Relaxed structures: F-43m ZnTe(100) on Fm-3m MnO(100)

2 cells of ZnTe(100) on 2 of MnO(100), with [001] along [01-1]; the film is strained by +3.2% and +1.2% in the plane and −2.5% along its normal. The learned potential PET-MAD placed the film on the substrate, for up to three pairs of terminations. DFT then relaxed up to 6 Å on each side of the interface, with the rest of the substrate held and the rest of the film rigid, and the same atoms of each slab alone.

The interface (36 Mn, 36 O, 12 Te and 12 Zn atoms), relaxed in r2SCAN+rVV10:
96
Lattice="0 6.158 0 -6.2823 0 0 0 0 50.4" pbc="T T F"
O -4.712 1.037 7.418
O -1.571 1.037 7.418
Mn -3.141 2.577 7.418
Mn 0 2.577 7.418
O -4.712 4.116 7.418
O -1.571 4.116 7.418
Mn -3.141 5.656 7.418
Mn 0 5.656 7.418
Mn -4.712 1.1 9.617
Mn -1.571 1.1 9.617
O -3.141 2.639 9.617
O 0 2.639 9.617
Mn -4.712 4.179 9.617
Mn -1.571 4.179 9.617
O -3.141 5.718 9.617
O 0 5.718 9.617
O -4.712 1.163 11.815
O -1.571 1.163 11.815
Mn -3.141 2.702 11.815
Mn 0 2.702 11.815
O -4.712 4.242 11.815
O -1.571 4.242 11.815
Mn -3.141 5.781 11.815
Mn 0 5.781 11.815
Mn -4.712 1.226 14.013
Mn -1.571 1.226 14.013
O -3.141 2.765 14.013
O 0 2.765 14.013
Mn -4.712 4.304 14.013
Mn -1.571 4.304 14.013
O -3.141 5.844 14.013
O 0 5.844 14.013
O -4.712 1.288 16.212
O -1.571 1.288 16.212
Mn -3.141 2.828 16.212
Mn 0 2.828 16.212
O -4.712 4.367 16.212
O -1.571 4.367 16.212
Mn -3.141 5.907 16.212
Mn 0 5.907 16.212
Mn -4.712 1.351 18.41
Mn -1.571 1.351 18.41
O -3.141 2.891 18.41
O 0 2.891 18.41
Mn -4.712 4.43 18.41
Mn -1.571 4.43 18.41
O -3.141 5.97 18.41
O 0 5.97 18.41
O -4.711 1.415 20.603
O -1.571 1.413 20.608
Mn -6.278 2.953 20.615
Mn -3.146 2.95 20.61
O -4.713 4.493 20.608
O -1.57 4.494 20.617
Mn -6.281 6.034 20.608
Mn -3.143 6.036 20.613
Mn -4.716 1.475 22.801
Mn -1.567 1.482 22.821
O -6.266 2.997 22.8
O -3.158 3.003 22.816
Mn -4.708 4.558 22.822
Mn -1.574 4.555 22.781
O -6.264 6.114 22.818
O -3.159 6.107 22.803
O -1.569 4.614 24.899
O -1.571 1.532 24.95
Mn -3.107 3.129 24.965
O -4.713 4.61 24.951
Mn -3.089 6.123 25.047
Mn -0.038 6.131 24.962
O -4.711 1.536 25.137
Mn -0.043 3.143 25.054
Zn -4.714 1.529 27.145
Te -0.124 3.201 28.015
Te -3.017 6.018 28.011
Zn -1.572 1.531 29.51
Zn -4.711 4.612 29.518
Te -6.278 0 30.995
Te -3.143 3.066 30.996
Zn -4.71 1.533 32.473
Zn -1.569 4.612 32.473
Te -6.281 3.073 33.957
Te -3.14 6.152 33.957
Zn -1.569 1.533 35.441
Zn -4.71 4.612 35.441
Te -3.14 3.073 36.925
Te -6.281 6.152 36.925
Zn -4.71 1.533 38.409
Zn -1.569 4.612 38.409
Te -0.006 3.081 39.896
Te -3.132 6.144 39.896
Zn -1.57 1.535 41.395
Zn -4.712 4.614 41.396
Te -6.107 0.174 42.954
Te -3.308 2.904 42.956
Zn -1.573 4.626 42.992

The strained slab of F-43m ZnTe(100) alone (12 Te and 12 Zn atoms), relaxed in r2SCAN+rVV10:
24
Lattice="0 6.158 0 -6.2823 0 0 0 0 28.8" pbc="T T F"
Zn -4.717 1.535 6.852
Te -0.172 3.253 6.893
Te -2.973 5.979 6.888
Zn -1.572 1.534 8.442
Zn -4.71 4.613 8.446
Te -6.275 0.003 9.949
Te -3.148 3.065 9.95
Zn -4.712 1.533 11.429
Zn -1.571 4.612 11.429
Te 0 3.073 12.913
Te -3.141 6.152 12.913
Zn -1.571 1.533 14.397
Zn -4.712 4.612 14.397
Te -3.141 3.073 15.88
Te 0 6.152 15.88
Zn -4.712 1.533 17.364
Zn -1.571 4.612 17.364
Te -0.007 3.081 18.852
Te -3.133 6.144 18.852
Zn -1.572 1.535 20.351
Zn -4.713 4.613 20.352
Te -6.108 0.174 21.909
Te -3.309 2.904 21.911
Zn -1.575 4.626 21.948

The interface (36 Mn, 36 O, 12 Te and 12 Zn atoms), relaxed in r2SCAN+rVV10:
96
Lattice="0 6.158 0 -6.2823 0 0 0 0 53.76" pbc="T T F"
O -4.712 1.037 7.382
O -1.571 1.037 7.382
Mn -3.141 2.577 7.382
Mn 0 2.577 7.382
O -4.712 4.116 7.382
O -1.571 4.116 7.382
Mn -3.141 5.656 7.382
Mn 0 5.656 7.382
Mn -4.712 1.1 9.58
Mn -1.571 1.1 9.58
O -3.141 2.639 9.58
O 0 2.639 9.58
Mn -4.712 4.179 9.58
Mn -1.571 4.179 9.58
O -3.141 5.718 9.58
O 0 5.718 9.58
O -4.712 1.163 11.779
O -1.571 1.163 11.779
Mn -3.141 2.702 11.779
Mn 0 2.702 11.779
O -4.712 4.242 11.779
O -1.571 4.242 11.779
Mn -3.141 5.781 11.779
Mn 0 5.781 11.779
Mn -4.712 1.226 13.977
Mn -1.571 1.226 13.977
O -3.141 2.765 13.977
O 0 2.765 13.977
Mn -4.712 4.304 13.977
Mn -1.571 4.304 13.977
O -3.141 5.844 13.977
O 0 5.844 13.977
O -4.712 1.288 16.175
O -1.571 1.288 16.175
Mn -3.141 2.828 16.175
Mn 0 2.828 16.175
O -4.712 4.367 16.175
O -1.571 4.367 16.175
Mn -3.141 5.907 16.175
Mn 0 5.907 16.175
Mn -4.712 1.351 18.374
Mn -1.571 1.351 18.374
O -3.141 2.891 18.374
O 0 2.891 18.374
Mn -4.712 4.43 18.374
Mn -1.571 4.43 18.374
O -3.141 5.97 18.374
O 0 5.97 18.374
O -4.712 1.415 20.576
O -1.569 1.415 20.577
Mn -6.281 2.953 20.581
Mn -3.141 2.954 20.581
O -4.713 4.492 20.578
O -1.569 4.492 20.582
Mn -3.141 6.033 20.582
Mn 0.001 6.033 20.581
Mn -4.713 1.475 22.787
Mn -1.568 1.476 22.788
O -6.28 3.012 22.784
O -3.141 3.014 22.773
Mn -4.713 4.552 22.787
Mn -1.569 4.553 22.786
O -3.141 6.093 22.767
O 0.001 6.093 22.773
Mn -3.141 0.009 24.947
O -4.703 1.521 24.949
O -1.578 4.615 24.926
Mn -6.282 0.01 24.957
O -1.577 1.523 24.953
Mn -6.272 3.081 24.985
Mn -3.139 3.087 24.956
O -4.707 4.614 24.954
Te -0.466 3.488 27.974
Zn -1.382 2.153 29.888
Zn -5.394 4.373 29.889
Te -0.254 0.205 31.242
Te -3.413 3.264 31.216
Zn -4.976 1.744 32.743
Zn -1.871 4.843 32.727
Te -3.422 0.214 34.214
Te -0.281 3.293 34.214
Zn -1.851 1.753 35.698
Zn -4.993 4.832 35.698
Te -0.281 0.214 37.181
Te -3.422 3.293 37.181
Zn -4.993 1.753 38.665
Zn -1.851 4.832 38.665
Te -3.422 0.214 40.15
Te -0.281 3.293 40.15
Zn -1.837 1.768 41.624
Zn -5.012 4.821 41.624
Te -0.28 0.219 43.137
Te -3.421 3.297 43.118
Zn -4.567 1.336 44.469
Zn -2.273 5.26 44.464
Te -3.434 0.201 46.378

The strained slab of F-43m ZnTe(100) alone (12 Te and 12 Zn atoms), relaxed in r2SCAN+rVV10:
24
Lattice="0 6.158 0 -6.2823 0 0 0 0 32" pbc="T T F"
Te -0.278 3.287 6.795
Zn -1.419 2.167 8.699
Zn -5.413 4.403 8.697
Te -3.417 3.285 10.043
Te -0.276 0.206 10.067
Zn -4.967 1.732 11.555
Zn -1.865 4.836 11.555
Te -3.416 0.205 13.034
Te -0.275 3.284 13.034
Zn -1.845 1.745 14.518
Zn -4.986 4.824 14.518
Te -0.275 0.205 16.002
Te -3.416 3.284 16.002
Zn -4.986 1.745 17.486
Zn -1.845 4.824 17.486
Te -3.416 0.205 18.97
Te -0.275 3.284 18.97
Zn -1.83 1.76 20.444
Zn -5.006 4.812 20.444
Te -3.415 3.288 21.938
Te -0.273 0.211 21.957
Zn -4.561 1.328 23.29
Zn -2.267 5.252 23.284
Te -3.428 0.192 25.198
